Relaxed structures from a DFT study of an adatom of Al on free-standing monolayer 2H-MoTe2

They can include metastable forms and reference structures, such as a clean host or a free molecule. Learned potentials proposed many of the starting structures, and made any amorphous part.

A slab (AlMo36Te72, charge -1, net moment 2 μB), relaxed in r2SCAN+rVV10:
109
Lattice="21.2375 0 0 -10.6187 18.3922 0 0 0 20" pbc="T T F"
Te 17.634 2.077 7.239
Te 3.573 2.023 7.302
Te 7.086 2.039 7.313
Te 10.617 2.04 7.303
Te 14.146 2.053 7.321
Te 1.763 5.099 7.346
Te 5.309 5.094 7.321
Te 8.846 5.109 7.304
Te 12.381 5.114 7.299
Te 15.915 5.114 7.32
Te -3.539 8.178 7.306
Te -0.005 8.188 7.299
Te 3.532 8.171 7.314
Te 7.075 8.178 7.308
Te 10.618 8.179 7.303
Te 14.162 8.178 7.304
Te -5.31 11.245 7.305
Te -1.777 11.245 7.31
Te 1.765 11.243 7.31
Te 5.309 11.25 7.313
Te 12.396 11.238 7.314
Te 8.861 11.251 7.322
Te -7.092 14.317 7.338
Te -3.552 14.312 7.312
Te -0.009 14.309 7.309
Te 3.524 14.303 7.3
Te 7.085 14.321 7.349
Te 10.656 14.288 7.299
Te -5.326 17.377 7.337
Te -1.775 17.369 7.306
Te 1.766 17.369 7.307
Te -1.773 5.108 7.357
Te -8.899 17.4 7.401
Te 5.305 17.374 7.354
Te -0.026 2.076 7.453
Te 8.809 17.378 7.455
Mo 3.552 0.03 9.146
Mo 7.09 0 9.111
Mo 14.122 0.012 9.112
Mo 17.606 0.186 9.147
Mo 1.921 3.049 9.147
Mo 5.325 3.041 9.122
Mo 19.258 3.044 9.146
Mo 8.855 3.063 9.099
Mo 12.369 3.079 9.1
Mo 15.923 3.068 9.123
Mo 3.553 6.134 9.111
Mo 7.082 6.131 9.099
Mo 10.617 6.134 9.095
Mo 14.139 6.14 9.1
Mo 0.007 6.193 9.125
Mo 17.669 6.156 9.111
Mo -5.307 9.206 9.099
Mo -1.769 9.203 9.104
Mo 1.754 9.204 9.104
Mo 5.304 9.201 9.1
Mo 8.852 9.195 9.099
Mo 12.393 9.193 9.099
Mo 7.081 12.25 9.111
Mo -7.072 12.253 9.111
Mo -3.547 12.269 9.103
Mo -0.008 12.267 9.101
Mo 3.526 12.272 9.104
Mo 10.648 12.264 9.122
Mo 8.946 15.205 9.148
Mo -5.309 15.328 9.121
Mo -1.78 15.329 9.103
Mo 1.761 15.321 9.104
Mo 5.254 15.297 9.125
Mo 12.369 15.302 9.147
Mo -0.007 18.388 9.1
Mo 21.227 0.008 9.233
Te 7.107 2.042 10.906
Te 10.616 2.041 10.894
Te 14.125 2.057 10.9
Te -0.028 2.184 10.888
Te -1.791 5.147 10.896
Te 1.782 5.139 10.908
Te 5.323 5.11 10.898
Te 8.851 5.112 10.889
Te 12.376 5.117 10.895
Te 15.901 5.131 10.901
Te -3.545 8.189 10.901
Te -0.005 8.209 10.922
Te 3.537 8.183 10.894
Te 7.076 8.177 10.889
Te 10.618 8.173 10.89
Te 14.161 8.178 10.893
Te -5.302 11.236 10.901
Te -1.775 11.247 10.894
Te 1.762 11.245 10.895
Te 5.301 11.239 10.895
Te 8.854 11.23 10.898
Te 12.404 11.218 10.906
Te -7.064 14.285 10.914
Te -3.536 14.303 10.906
Te -0.01 14.306 10.895
Te 3.506 14.293 10.922
Te 7.06 14.284 10.905
Te 8.714 17.326 10.889
Te -5.283 17.369 10.914
Te -1.764 17.367 10.9
Te 1.753 17.368 10.901
Te 5.262 17.371 10.901
Te 3.61 2.041 10.985
Te 10.659 14.246 10.989
Te -8.798 17.342 10.959
Te 17.602 2.097 11.05
Al 21.119 0.073 12.761

A slab (AlMo36Te72, charge -1), relaxed in r2SCAN+rVV10:
109
Lattice="21.2375 0 0 -10.6187 18.3922 0 0 0 20" pbc="T T F"
Te 17.629 2.079 7.165
Te 3.535 2.045 7.345
Te 7.073 2.047 7.341
Te 10.621 2.042 7.344
Te 1.78 5.117 7.338
Te 8.85 5.11 7.334
Te 12.385 5.112 7.317
Te -3.538 8.166 7.324
Te -0.007 8.182 7.331
Te 3.527 8.187 7.343
Te 7.075 8.178 7.33
Te 10.62 8.175 7.334
Te 14.163 8.173 7.345
Te -5.317 11.245 7.338
Te -1.783 11.241 7.348
Te 1.755 11.25 7.328
Te 5.294 11.248 7.343
Te 12.383 11.246 7.341
Te -3.562 14.318 7.343
Te -0.008 14.317 7.347
Te 3.53 14.31 7.332
Te 7.079 14.298 7.339
Te 10.614 14.314 7.349
Te -1.778 17.375 7.338
Te 1.775 17.375 7.323
Te 14.166 2.052 7.357
Te -1.755 5.046 7.433
Te 5.306 5.106 7.355
Te 15.927 5.097 7.357
Te 8.85 11.247 7.354
Te -7.108 14.322 7.369
Te -8.913 17.41 7.418
Te -5.338 17.389 7.37
Te 5.366 17.391 7.428
Te -0.038 2.074 7.462
Te 8.81 17.395 7.455
Mo 7.084 0.012 9.14
Mo 14.118 0.011 9.138
Mo 5.308 3.049 9.148
Mo 8.844 3.068 9.13
Mo 12.381 3.096 9.13
Mo 3.536 6.147 9.138
Mo 7.089 6.14 9.129
Mo 10.626 6.128 9.126
Mo 14.131 6.12 9.131
Mo 0.077 6.18 9.149
Mo 17.669 6.159 9.139
Mo -5.294 9.2 9.13
Mo -1.783 9.185 9.133
Mo 1.747 9.223 9.132
Mo 5.308 9.199 9.128
Mo 8.847 9.186 9.129
Mo 12.385 9.201 9.13
Mo -3.556 12.275 9.134
Mo -0.004 12.265 9.13
Mo 3.508 12.27 9.132
Mo 7.065 12.26 9.138
Mo 10.631 12.273 9.148
Mo 14.151 12.254 9.14
Mo 5.306 15.245 9.149
Mo -1.789 15.336 9.133
Mo 1.771 15.346 9.133
Mo 0.004 18.378 9.13
Mo 3.526 0.04 9.173
Mo 17.703 0.298 9.171
Mo 19.202 2.904 9.172
Mo 15.993 3.027 9.152
Mo 1.868 3.123 9.167
Mo 8.846 15.228 9.167
Mo -5.324 15.336 9.151
Mo 12.351 15.322 9.173
Mo 21.217 0.013 9.25
Te 10.621 2.043 10.915
Te 7.091 2.05 10.936
Te 14.146 2.053 10.922
Te -0.035 2.176 10.931
Te -1.77 5.083 10.873
Te 5.318 5.121 10.92
Te 8.853 5.113 10.92
Te 12.38 5.114 10.939
Te 15.916 5.113 10.924
Te -3.542 8.175 10.942
Te -0.006 8.199 10.945
Te 3.532 8.197 10.92
Te 7.076 8.178 10.925
Te 10.619 8.171 10.92
Te 14.162 8.173 10.914
Te -5.31 11.237 10.929
Te -1.78 11.242 10.917
Te 5.288 11.238 10.92
Te 8.843 11.229 10.92
Te 12.389 11.229 10.936
Te 1.754 11.251 10.934
Te -7.084 14.292 10.939
Te -3.547 14.31 10.935
Te -0.007 14.314 10.917
Te 3.516 14.301 10.943
Te 8.722 17.341 10.94
Te -5.299 17.383 10.938
Te -1.767 17.374 10.929
Te 1.766 17.373 10.943
Te 5.327 17.386 10.875
Te 3.566 2.065 10.989
Te 1.798 5.153 10.965
Te 7.057 14.265 10.964
Te 10.612 14.276 10.985
Te -8.822 17.357 10.988
Te 17.601 2.094 11.178
Al 21.111 0.084 12.835

A slab (AlMo36Te72, charge -1, net moment 2 μB), relaxed in r2SCAN+rVV10:
109
Lattice="21.2375 0 0 -10.6187 18.3922 0 0 0 20" pbc="T T F"
Te 10.65 14.235 7.24
Te 3.506 2.038 7.311
Te 7.058 2.035 7.29
Te 10.62 2.035 7.275
Te 14.18 2.045 7.294
Te -0.02 2.088 7.294
Te 17.705 2.104 7.253
Te -1.779 5.123 7.307
Te 1.766 5.109 7.301
Te 5.298 5.097 7.279
Te 8.843 5.095 7.273
Te 12.388 5.101 7.269
Te 15.925 5.122 7.275
Te -3.539 8.185 7.265
Te -0.006 8.176 7.274
Te 3.529 8.172 7.271
Te 7.071 8.162 7.273
Te 10.618 8.159 7.265
Te 14.164 8.168 7.268
Te -5.302 11.231 7.263
Te -1.774 11.242 7.271
Te 1.759 11.235 7.273
Te 5.296 11.229 7.274
Te 8.849 11.222 7.289
Te 12.403 11.215 7.284
Te -7.077 14.283 7.277
Te -3.556 14.309 7.288
Te -0.008 14.306 7.275
Te 3.525 14.293 7.268
Te 7.064 14.277 7.284
Te -5.347 17.374 7.293
Te -1.781 17.37 7.276
Te 1.779 17.367 7.278
Te 5.346 17.361 7.325
Te -8.93 17.351 7.408
Te 8.858 17.333 7.451
Mo 3.548 0.019 9.11
Mo 14.151 -0.002 9.077
Mo 17.646 0.182 9.108
Mo 1.753 3.082 9.113
Mo 5.29 3.067 9.088
Mo 8.846 3.054 9.067
Mo 12.388 3.066 9.067
Mo 15.954 3.101 9.087
Mo 19.442 3.086 9.111
Mo 3.545 6.142 9.075
Mo 7.072 6.117 9.066
Mo 10.617 6.12 9.062
Mo 14.153 6.132 9.065
Mo -3.561 6.166 9.074
Mo 0 6.152 9.085
Mo -5.303 9.197 9.064
Mo -1.774 9.2 9.067
Mo 1.759 9.193 9.068
Mo 5.295 9.185 9.064
Mo 8.851 9.167 9.064
Mo 12.393 9.166 9.063
Mo -7.048 12.24 9.073
Mo 7.058 12.229 9.074
Mo 10.64 12.23 9.08
Mo -3.544 12.251 9.067
Mo -0.01 12.26 9.066
Mo 3.519 12.254 9.069
Mo 8.917 15.081 9.103
Mo 12.377 15.174 9.101
Mo -5.332 15.327 9.084
Mo -1.775 15.328 9.069
Mo 1.764 15.317 9.07
Mo 5.273 15.265 9.087
Mo -3.551 18.378 9.078
Mo -0.004 18.384 9.067
Mo -0.004 0.195 9.179
Te -8.852 17.298 10.843
Te 8.784 17.284 10.781
Te 7.077 2.038 10.863
Te 10.62 2.036 10.858
Te 14.162 2.049 10.859
Te 3.538 2.057 10.904
Te 5.31 5.114 10.872
Te 8.847 5.099 10.856
Te 12.384 5.105 10.858
Te 15.913 5.14 10.873
Te -1.794 5.164 10.871
Te 1.781 5.152 10.879
Te -3.544 8.196 10.87
Te -0.007 8.193 10.873
Te 3.534 8.184 10.866
Te 7.073 8.164 10.854
Te 10.618 8.156 10.859
Te 14.162 8.169 10.858
Te -5.296 11.223 10.87
Te -1.773 11.242 10.862
Te 1.756 11.236 10.861
Te 5.291 11.22 10.862
Te 8.845 11.206 10.855
Te 12.409 11.198 10.858
Te 7.043 14.244 10.892
Te -7.055 14.254 10.894
Te -3.543 14.3 10.858
Te -0.008 14.303 10.861
Te 3.51 14.283 10.882
Te -5.307 17.364 10.887
Te -1.77 17.366 10.865
Te 1.768 17.365 10.863
Te 5.307 17.357 10.854
Te 17.674 2.123 10.959
Te -0.022 2.206 10.999
Te 10.653 14.196 10.959
Al 10.514 18.29 12.76

A slab (AlMo36Te72, charge -1, net moment 2 μB), relaxed in HSE06:
109
Lattice="21.0747 0 0 -10.5374 18.2512 0 0 0 20" pbc="T T F"
Te 17.576 2.104 7.234
Te 10.543 8.1 7.249
Te -5.253 11.149 7.247
Te 10.59 14.116 7.213
Te 3.492 14.185 7.241
Te 3.481 2.028 7.298
Te 7.007 2.025 7.278
Te 10.543 2.025 7.26
Te 14.077 2.037 7.279
Te -0.015 2.093 7.263
Te -1.759 5.096 7.292
Te 1.759 5.08 7.287
Te 5.262 5.065 7.262
Te 8.779 5.062 7.256
Te 12.297 5.069 7.254
Te 15.808 5.093 7.258
Te -3.506 8.13 7.252
Te -0.001 8.121 7.258
Te 3.507 8.116 7.254
Te 7.021 8.106 7.262
Te 14.062 8.109 7.251
Te 5.259 11.149 7.256
Te 8.786 11.139 7.272
Te 12.319 11.129 7.271
Te -1.755 11.161 7.254
Te 1.75 11.155 7.26
Te -7.012 14.176 7.258
Te -3.525 14.206 7.276
Te -0.005 14.203 7.259
Te 7.015 14.174 7.279
Te -5.299 17.246 7.272
Te -1.764 17.242 7.259
Te 1.766 17.238 7.261
Te 5.306 17.237 7.312
Te -8.859 17.221 7.398
Te 8.797 17.205 7.436
Mo 8.783 3.038 9.045
Mo 12.298 3.05 9.044
Mo 7.021 6.072 9.044
Mo 10.538 6.078 9.039
Mo 14.051 6.091 9.043
Mo -5.257 9.133 9.042
Mo -1.753 9.138 9.046
Mo 1.751 9.127 9.046
Mo 5.254 9.123 9.043
Mo 8.791 9.102 9.041
Mo 12.306 9.094 9.041
Mo -3.511 12.159 9.045
Mo -0.007 12.173 9.044
Mo 3.499 12.168 9.046
Mo -1.756 15.219 9.046
Mo 1.753 15.203 9.047
Mo -0.003 18.247 9.044
Mo 3.535 0.02 9.087
Mo 14.038 0.005 9.053
Mo 0 0.229 9.147
Mo 17.516 0.204 9.085
Mo -1.772 3.076 9.088
Mo 1.74 3.068 9.091
Mo 5.251 3.054 9.065
Mo 15.836 3.09 9.063
Mo -3.53 6.126 9.052
Mo 0.006 6.116 9.064
Mo 3.526 6.103 9.054
Mo 7.006 12.127 9.051
Mo 10.564 12.132 9.058
Mo -6.981 12.151 9.051
Mo 8.889 14.959 9.081
Mo 12.295 15.048 9.079
Mo 5.207 15.149 9.063
Mo -5.288 15.221 9.062
Mo -3.521 18.238 9.055
Te 8.732 17.161 10.74
Te 7.026 2.028 10.83
Te 10.544 2.026 10.827
Te 14.058 2.04 10.826
Te -1.775 5.134 10.842
Te 1.774 5.121 10.849
Te 5.274 5.082 10.845
Te 8.784 5.066 10.827
Te 12.294 5.072 10.828
Te 15.796 5.109 10.846
Te -3.51 8.141 10.84
Te -0.001 8.138 10.846
Te 3.512 8.127 10.839
Te 7.023 8.107 10.822
Te 10.543 8.097 10.831
Te 14.061 8.11 10.831
Te -5.248 11.142 10.844
Te 5.253 11.141 10.836
Te 8.782 11.123 10.827
Te 12.325 11.113 10.827
Te -1.753 11.163 10.835
Te 1.748 11.156 10.83
Te -3.512 14.197 10.826
Te -0.006 14.2 10.832
Te -8.79 17.173 10.798
Te -1.753 17.239 10.837
Te 1.755 17.237 10.833
Te 5.268 17.232 10.82
Te 3.513 2.045 10.87
Te 17.545 2.123 10.931
Te -6.99 14.149 10.869
Te 6.994 14.143 10.851
Te 10.593 14.077 10.938
Te 3.478 14.176 10.863
Te -5.261 17.237 10.862
Te -0.017 2.201 10.976
Al 10.437 18.128 12.787

A slab (AlMo36Te72, charge -1), relaxed in HSE06:
109
Lattice="21.0747 0 0 -10.5374 18.2512 0 0 0 20" pbc="T T F"
Te 17.454 1.963 7.197
Te 3.553 2.029 7.294
Te 7.038 2.023 7.301
Te 10.526 2.017 7.297
Te 14.026 2.014 7.336
Te 15.818 5.034 7.312
Te 1.806 5.096 7.306
Te 5.291 5.063 7.328
Te 8.795 5.07 7.306
Te 12.296 5.062 7.289
Te -3.497 8.077 7.294
Te 0.013 8.124 7.282
Te 3.516 8.136 7.322
Te 7.034 8.12 7.298
Te 10.547 8.115 7.302
Te 14.066 8.095 7.321
Te -5.271 11.147 7.304
Te -1.763 11.136 7.326
Te 1.752 11.167 7.295
Te 5.273 11.169 7.306
Te 8.788 11.17 7.322
Te 12.293 11.161 7.307
Te -7.05 14.21 7.335
Te -3.534 14.197 7.307
Te -0.019 14.192 7.302
Te 3.5 14.198 7.318
Te 7.033 14.216 7.319
Te 10.529 14.227 7.337
Te -1.769 17.228 7.304
Te 1.726 17.224 7.289
Te 5.228 17.221 7.319
Te -5.291 17.254 7.343
Te -1.695 4.972 7.448
Te -8.821 17.284 7.374
Te 8.768 17.304 7.421
Te 0.007 2.109 7.476
Mo 7.04 0.008 9.099
Mo 3.507 0.051 9.133
Mo 17.427 0.07 9.128
Mo 19.018 2.812 9.138
Mo 5.302 3.007 9.11
Mo 8.786 3.033 9.09
Mo 12.254 3.049 9.09
Mo 15.822 2.994 9.11
Mo 1.961 3.122 9.134
Mo 14.045 6.044 9.091
Mo 3.542 6.106 9.102
Mo 7.052 6.099 9.09
Mo 10.558 6.084 9.086
Mo 17.533 6.089 9.1
Mo 0.14 6.171 9.114
Mo -5.238 9.122 9.09
Mo -1.749 9.085 9.095
Mo 5.292 9.146 9.09
Mo 8.788 9.125 9.09
Mo 12.297 9.132 9.09
Mo 1.732 9.165 9.095
Mo -3.531 12.172 9.093
Mo 0.006 12.174 9.091
Mo 3.502 12.166 9.093
Mo 7.019 12.185 9.099
Mo 10.551 12.181 9.109
Mo 14.047 12.156 9.1
Mo -5.277 15.208 9.11
Mo -1.774 15.202 9.093
Mo 1.725 15.216 9.093
Mo 5.262 15.198 9.109
Mo 8.771 15.195 9.133
Mo 12.273 15.219 9.135
Mo -0.011 18.239 9.09
Mo 3.454 18.21 9.099
Mo 0.029 0.021 9.21
Te 0 2.208 10.815
Te -1.716 5.014 10.787
Te 7.058 2.025 10.896
Te 10.527 2.018 10.881
Te 14.006 2.016 10.861
Te 15.806 5.049 10.887
Te 1.828 5.132 10.927
Te 5.304 5.076 10.872
Te 8.799 5.072 10.87
Te 12.292 5.064 10.887
Te -3.503 8.087 10.895
Te 0.012 8.145 10.921
Te 3.522 8.148 10.867
Te 7.035 8.119 10.881
Te 10.547 8.111 10.873
Te 14.065 8.094 10.858
Te -5.265 11.139 10.883
Te -1.762 11.139 10.859
Te 12.3 11.143 10.889
Te 1.75 11.17 10.89
Te 5.266 11.161 10.881
Te 8.781 11.152 10.875
Te -7.023 14.178 10.892
Te -3.52 14.189 10.89
Te -0.019 14.191 10.881
Te 3.487 14.19 10.877
Te 7.007 14.185 10.907
Te 10.528 14.186 10.92
Te -5.252 17.247 10.883
Te -1.759 17.227 10.882
Te 1.715 17.223 10.897
Te 5.192 17.214 10.904
Te 8.681 17.254 10.895
Te 3.589 2.044 10.966
Te -8.725 17.23 10.954
Te 17.415 1.974 11.062
Al -0.069 0.186 12.803

A slab (AlMo36Te72, charge -1), relaxed in HSE06:
109
Lattice="21.0747 0 0 -10.5374 18.2512 0 0 0 20" pbc="T T F"
Te 17.566 2.112 7.24
Te 10.592 14.12 7.214
Te 3.49 14.184 7.244
Te 3.481 2.024 7.297
Te 7.005 2.023 7.282
Te 10.539 2.026 7.266
Te 14.069 2.042 7.284
Te -0.022 2.084 7.279
Te -1.76 5.099 7.293
Te 1.759 5.077 7.291
Te 5.263 5.065 7.267
Te 8.778 5.063 7.261
Te 12.294 5.07 7.26
Te 15.805 5.097 7.265
Te -3.502 8.129 7.256
Te 0.004 8.12 7.263
Te 3.513 8.117 7.26
Te 7.024 8.109 7.266
Te 10.543 8.102 7.254
Te 14.063 8.11 7.258
Te -5.244 11.143 7.251
Te 8.796 11.145 7.279
Te 12.327 11.127 7.274
Te -1.749 11.159 7.26
Te 1.755 11.155 7.266
Te 5.266 11.155 7.262
Te -6.997 14.163 7.258
Te -3.518 14.201 7.279
Te -0.003 14.201 7.264
Te 7.027 14.19 7.303
Te -5.3 17.24 7.28
Te -1.765 17.24 7.264
Te 1.761 17.239 7.27
Te 5.294 17.243 7.318
Te -8.86 17.208 7.402
Te 8.769 17.218 7.428
Mo 7.022 6.075 9.049
Mo 10.537 6.08 9.045
Mo 14.047 6.093 9.049
Mo -5.252 9.13 9.048
Mo 5.261 9.127 9.048
Mo 8.794 9.105 9.047
Mo 12.306 9.096 9.047
Mo -0.003 12.172 9.05
Mo 3.531 0.021 9.09
Mo 14.031 0.014 9.06
Mo -0.021 0.197 9.148
Mo 17.507 0.21 9.092
Mo 8.78 3.039 9.05
Mo 1.746 3.061 9.092
Mo 5.248 3.05 9.068
Mo 12.293 3.053 9.051
Mo 15.827 3.094 9.07
Mo 19.292 3.084 9.091
Mo -3.527 6.126 9.058
Mo 0.006 6.113 9.067
Mo 3.527 6.101 9.057
Mo -1.749 9.136 9.051
Mo 1.756 9.126 9.051
Mo -6.972 12.139 9.056
Mo 7.016 12.133 9.057
Mo 10.581 12.138 9.063
Mo -3.505 12.156 9.051
Mo 3.503 12.171 9.052
Mo 8.919 14.993 9.087
Mo 12.316 15.032 9.082
Mo -5.28 15.212 9.067
Mo -1.754 15.216 9.052
Mo 1.753 15.2 9.053
Mo 5.193 15.157 9.069
Mo -3.522 18.237 9.06
Mo -0.008 18.248 9.051
Te 7.023 2.026 10.835
Te 10.539 2.027 10.834
Te 14.051 2.045 10.836
Te -1.773 5.136 10.849
Te 5.274 5.08 10.848
Te 8.782 5.067 10.833
Te 12.29 5.074 10.836
Te -3.506 8.139 10.847
Te 0.004 8.136 10.85
Te 3.517 8.127 10.842
Te 7.026 8.109 10.828
Te 10.543 8.099 10.837
Te 14.062 8.111 10.837
Te 5.26 11.147 10.842
Te 8.791 11.13 10.831
Te 12.333 11.112 10.836
Te -1.748 11.16 10.84
Te 1.753 11.155 10.835
Te -3.506 14.193 10.834
Te -0.005 14.198 10.839
Te 7.007 14.159 10.839
Te -8.793 17.163 10.799
Te -1.756 17.238 10.843
Te 1.75 17.237 10.839
Te 5.256 17.238 10.828
Te 8.705 17.171 10.763
Te 3.512 2.041 10.876
Te 17.538 2.133 10.936
Te 1.774 5.115 10.852
Te 15.794 5.114 10.851
Te -5.239 11.136 10.851
Te -6.977 14.137 10.878
Te 10.596 14.082 10.947
Te 3.476 14.175 10.873
Te -5.264 17.232 10.863
Te -0.022 2.186 10.962
Al 10.452 18.133 12.786

A slab (AlMo36Te72, charge -2, net moment 1 μB), relaxed in r2SCAN+rVV10:
109
Lattice="21.2375 0 0 -10.6187 18.3922 0 0 0 20" pbc="T T F"
Te 17.623 2.085 7.215
Te 3.583 2.01 7.316
Te 10.623 2.035 7.339
Te 8.847 5.107 7.336
Te 12.383 5.111 7.333
Te -3.534 8.174 7.34
Te -0.006 8.211 7.306
Te 3.526 8.171 7.344
Te 7.072 8.177 7.346
Te 10.619 8.175 7.337
Te 14.166 8.173 7.339
Te -5.305 11.239 7.336
Te -1.778 11.245 7.342
Te 1.762 11.242 7.344
Te 5.304 11.251 7.345
Te -3.546 14.307 7.343
Te -0.01 14.307 7.342
Te 3.503 14.289 7.305
Te 10.669 14.282 7.315
Te -1.768 17.365 7.336
Te 1.772 17.363 7.34
Te 7.089 2.036 7.352
Te 14.153 2.05 7.354
Te -1.763 5.091 7.415
Te 1.749 5.084 7.401
Te 5.304 5.091 7.355
Te 15.919 5.108 7.355
Te 12.398 11.232 7.352
Te 8.861 11.251 7.355
Te -7.081 14.308 7.369
Te 7.09 14.334 7.401
Te -8.887 17.39 7.437
Te -5.314 17.369 7.369
Te 5.329 17.372 7.416
Te -0.032 2.077 7.484
Te 8.804 17.379 7.484
Mo 14.117 0.014 9.143
Mo 8.861 3.065 9.133
Mo 12.375 3.078 9.133
Mo 3.556 6.14 9.142
Mo 7.083 6.124 9.132
Mo 10.616 6.131 9.129
Mo 14.139 6.135 9.133
Mo 17.664 6.157 9.143
Mo -5.302 9.204 9.133
Mo -1.76 9.206 9.136
Mo 1.746 9.203 9.135
Mo 5.295 9.203 9.131
Mo 8.856 9.194 9.132
Mo 12.394 9.183 9.133
Mo -7.062 12.246 9.143
Mo 7.078 12.241 9.142
Mo -3.546 12.267 9.135
Mo -0.012 12.267 9.132
Mo 3.52 12.276 9.135
Mo -1.779 15.328 9.135
Mo 1.765 15.31 9.136
Mo -3.518 18.383 9.143
Mo -0.004 18.38 9.132
Mo 3.575 0.035 9.176
Mo 21.232 0.001 9.25
Mo 17.631 0.268 9.178
Mo 1.944 3 9.177
Mo 5.316 3.034 9.153
Mo 19.2 2.99 9.178
Mo 15.945 3.053 9.155
Mo 0.004 6.259 9.153
Mo 10.648 12.269 9.153
Mo 8.993 15.207 9.177
Mo -5.3 15.32 9.152
Mo 5.197 15.256 9.153
Mo 12.375 15.275 9.176
Te 7.109 2.039 10.932
Te 10.622 2.036 10.924
Te 14.133 2.052 10.931
Te -0.034 2.179 10.908
Te -1.778 5.13 10.901
Te 1.768 5.123 10.913
Te 5.316 5.107 10.928
Te 8.851 5.109 10.924
Te 12.378 5.113 10.928
Te 15.907 5.124 10.931
Te -3.538 8.185 10.932
Te 3.531 8.182 10.926
Te 7.072 8.177 10.916
Te 10.618 8.17 10.924
Te 14.165 8.173 10.925
Te -5.298 11.231 10.935
Te -1.776 11.247 10.926
Te 1.76 11.244 10.923
Te 5.297 11.242 10.926
Te 8.853 11.233 10.928
Te 12.406 11.214 10.932
Te -7.055 14.278 10.944
Te -3.531 14.299 10.938
Te -0.011 14.305 10.926
Te 7.065 14.298 10.912
Te 8.714 17.329 10.908
Te -5.275 17.361 10.944
Te -1.757 17.363 10.935
Te 1.76 17.361 10.932
Te 5.287 17.365 10.899
Te 3.619 2.026 11.032
Te -0.006 8.23 10.976
Te 10.673 14.242 11.032
Te 3.486 14.279 10.977
Te -8.795 17.337 10.976
Te 17.591 2.104 11.136
Al 21.12 0.067 12.785

A slab (AlMo36Te72, charge -2, net moment 1 μB), relaxed in r2SCAN+rVV10:
109
Lattice="21.2375 0 0 -10.6187 18.3922 0 0 0 20" pbc="T T F"
Te 10.617 2.037 7.344
Te 3.587 2.062 7.281
Te 17.653 2.067 7.288
Te 8.847 5.111 7.341
Te 12.383 5.112 7.342
Te -3.538 8.176 7.349
Te -0.004 8.183 7.334
Te 3.53 8.171 7.346
Te 7.068 8.179 7.347
Te 10.615 8.175 7.339
Te 14.161 8.18 7.346
Te -5.31 11.247 7.344
Te 5.304 11.245 7.345
Te 10.614 14.249 7.268
Te -3.528 14.298 7.332
Te -0.001 14.303 7.347
Te 3.527 14.299 7.334
Te -1.773 17.364 7.349
Te 1.77 17.364 7.349
Te 7.081 2.049 7.36
Te 14.153 2.049 7.359
Te -1.774 5.102 7.385
Te 1.757 5.089 7.4
Te 5.31 5.107 7.357
Te 15.918 5.109 7.357
Te -1.773 11.24 7.351
Te 1.768 11.237 7.353
Te 8.847 11.238 7.36
Te 12.383 11.239 7.36
Te -7.089 14.324 7.4
Te 7.084 14.322 7.399
Te -5.314 17.372 7.384
Te 5.312 17.374 7.385
Te -0.004 2.056 7.489
Te -8.834 17.359 7.494
Te 8.833 17.36 7.491
Mo 7.102 0.007 9.148
Mo 14.133 0.009 9.148
Mo 8.86 3.072 9.138
Mo 12.374 3.072 9.138
Mo 3.557 6.146 9.148
Mo 7.084 6.135 9.138
Mo 10.614 6.134 9.134
Mo 14.145 6.138 9.138
Mo 17.673 6.147 9.148
Mo -5.304 9.205 9.138
Mo -1.761 9.199 9.142
Mo 1.757 9.192 9.142
Mo 5.294 9.203 9.138
Mo 8.847 9.185 9.138
Mo 12.383 9.185 9.138
Mo 7.068 12.236 9.148
Mo 14.164 12.237 9.148
Mo -3.538 12.27 9.142
Mo -0.003 12.263 9.14
Mo 3.535 12.268 9.142
Mo -1.772 15.312 9.142
Mo 1.769 15.313 9.142
Mo -0.001 18.384 9.138
Mo 3.62 0.163 9.182
Mo 17.62 0.162 9.182
Mo 1.954 3.018 9.183
Mo 19.285 3.048 9.182
Mo 5.301 3.062 9.16
Mo 15.931 3.063 9.159
Mo -0.019 6.193 9.161
Mo 10.615 12.275 9.16
Mo 8.979 15.181 9.183
Mo 12.249 15.177 9.182
Mo -5.24 15.306 9.161
Mo 5.241 15.308 9.161
Mo 21.235 -0.001 9.27
Te 10.617 2.038 10.93
Te 7.101 2.052 10.936
Te 14.133 2.052 10.937
Te -0.005 2.171 10.932
Te -1.793 5.14 10.94
Te 1.775 5.128 10.926
Te 5.322 5.123 10.938
Te 8.851 5.113 10.93
Te 12.379 5.114 10.929
Te 15.906 5.125 10.938
Te -3.543 8.186 10.935
Te 3.535 8.181 10.937
Te 7.069 8.178 10.927
Te 10.615 8.17 10.932
Te 14.16 8.18 10.928
Te -5.304 11.238 10.939
Te -1.771 11.241 10.931
Te 1.766 11.239 10.929
Te 5.298 11.236 10.939
Te 8.84 11.219 10.936
Te 12.391 11.22 10.935
Te -7.064 14.288 10.926
Te -0.001 14.301 10.935
Te 7.06 14.287 10.927
Te -8.735 17.302 10.927
Te 8.734 17.304 10.931
Te -5.271 17.368 10.942
Te -1.761 17.363 10.935
Te 1.759 17.363 10.935
Te 5.27 17.371 10.941
Te -0.004 8.203 10.963
Te -3.512 14.289 10.964
Te 3.51 14.289 10.963
Te 3.621 2.081 11.081
Te 17.62 2.086 11.073
Te 10.614 14.21 11.094
Al 10.618 18.389 12.732
